Relaxed structures: Ru(0001) on TaN-ended TaN(10−11) (tungsten carbide structure)

The metal film is strained to fit the substrate, and the learned potential PET-MAD placed it. DFT then relaxed the substrate's upper half and the film's two nearest planes, with the rest of the film rigid.

The substrate's slab alone (40 N and 40 Ta atoms), relaxed in r2SCAN+rVV10:
80
Lattice="5.0826 8.2117 0 -9.2614 2.7372 0 0 0 27.3099" pbc="T T F"
Ta -1.878 0.85 5.5
Ta -7.031 3.588 5.5
Ta -2.922 3.588 5.5
Ta 1.186 3.588 5.5
Ta -3.967 6.325 5.5
Ta 0.141 6.325 5.5
Ta -5.012 9.062 5.5
Ta -0.903 9.062 5.5
N -9.03 2.825 5.837
N -4.921 2.825 5.837
N -0.813 2.825 5.837
N -5.966 5.562 5.837
N -1.858 5.562 5.837
N 2.251 5.562 5.837
N -2.902 8.299 5.837
N 1.206 8.299 5.837
Ta -3.962 1.623 7.373
Ta 0.146 1.623 7.373
Ta -5.007 4.36 7.373
Ta -0.899 4.36 7.373
Ta -6.052 7.097 7.373
Ta -1.943 7.097 7.373
Ta 2.165 7.097 7.373
Ta -2.988 9.835 7.373
N -1.898 0.843 7.665
N -7.051 3.58 7.665
N -2.942 3.58 7.665
N 1.166 3.58 7.665
N -3.987 6.318 7.665
N 0.121 6.318 7.665
N -5.032 9.055 7.665
N -0.923 9.055 7.665
Ta -6.057 2.392 9.279
Ta -1.949 2.392 9.279
Ta -7.101 5.13 9.279
Ta -2.993 5.13 9.279
Ta 1.115 5.13 9.279
Ta -4.038 7.867 9.279
Ta 0.07 7.867 9.279
Ta 4.179 7.867 9.279
N -4.003 1.608 9.597
N 0.106 1.608 9.597
N -5.047 4.346 9.597
N -0.939 4.346 9.597
N -6.092 7.083 9.597
N -1.984 7.083 9.597
N 2.125 7.083 9.597
N -3.028 9.82 9.597
Ta -8.156 3.16 11.195
Ta -4.048 3.16 11.195
Ta 0.06 3.16 11.195
Ta -5.093 5.898 11.195
Ta -0.984 5.898 11.195
Ta 3.124 5.898 11.195
Ta -2.029 8.635 11.195
Ta 2.079 8.635 11.195
N -6.096 2.38 11.507
N -1.988 2.38 11.507
N -7.141 5.117 11.507
N -3.032 5.117 11.507
N 1.076 5.117 11.507
N -4.077 7.854 11.507
N 0.032 7.854 11.507
N 4.14 7.854 11.507
Ta -0.912 1.223 13.068
Ta -6.065 3.96 13.068
Ta -1.957 3.96 13.068
Ta 2.152 3.961 13.068
Ta -3.001 6.698 13.068
Ta 1.107 6.698 13.068
Ta -4.046 9.435 13.068
Ta 0.062 9.435 13.068
N -8.302 3.107 13.332
N -4.193 3.107 13.332
N -0.085 3.107 13.332
N -5.238 5.844 13.332
N -1.13 5.844 13.332
N 2.979 5.844 13.332
N -2.174 8.582 13.332
N 1.934 8.582 13.332

The strained film alone (56 Ru atoms), relaxed in r2SCAN+rVV10:
56
Lattice="5.0826 8.2117 0 -9.2614 2.7372 0 0 0 27.3099" pbc="T T F"
Ru -3.758 1.256 15.709
Ru -1.047 1.843 15.709
Ru -8.388 2.625 15.709
Ru -5.678 3.211 15.709
Ru -2.967 3.798 15.709
Ru -0.256 4.384 15.709
Ru 2.454 4.971 15.709
Ru -7.598 5.166 15.709
Ru -4.887 5.753 15.709
Ru -2.176 6.34 15.709
Ru 0.534 6.926 15.709
Ru 3.245 7.513 15.709
Ru -4.096 8.295 15.709
Ru -1.386 8.881 15.709
Ru -0.647 0.33 17.746
Ru -5.278 1.698 17.746
Ru -2.567 2.285 17.746
Ru 0.143 2.872 17.746
Ru -7.198 3.654 17.746
Ru -4.487 4.24 17.746
Ru -1.777 4.827 17.746
Ru 0.934 5.413 17.746
Ru 3.645 6 17.746
Ru -6.407 6.195 17.746
Ru -3.697 6.782 17.746
Ru -0.986 7.369 17.746
Ru 1.725 7.955 17.746
Ru -2.906 9.324 17.746
Ru -3.754 1.259 19.858
Ru -1.043 1.845 19.858
Ru -8.384 2.627 19.858
Ru -5.674 3.214 19.858
Ru -2.963 3.8 19.858
Ru -0.252 4.387 19.858
Ru 2.458 4.974 19.858
Ru -7.594 5.169 19.858
Ru -4.883 5.756 19.858
Ru -2.172 6.342 19.858
Ru 0.538 6.929 19.858
Ru 3.249 7.515 19.858
Ru -4.093 8.297 19.858
Ru -1.382 8.884 19.858
Ru -0.667 0.346 21.986
Ru -5.297 1.715 21.986
Ru -2.587 2.302 21.986
Ru 0.124 2.888 21.986
Ru -7.217 3.67 21.986
Ru -4.507 4.257 21.986
Ru -1.796 4.843 21.986
Ru 0.915 5.43 21.986
Ru 3.625 6.016 21.986
Ru -6.427 6.212 21.986
Ru -3.716 6.798 21.986
Ru -1.005 7.385 21.986
Ru 1.705 7.971 21.986
Ru -2.925 9.34 21.986
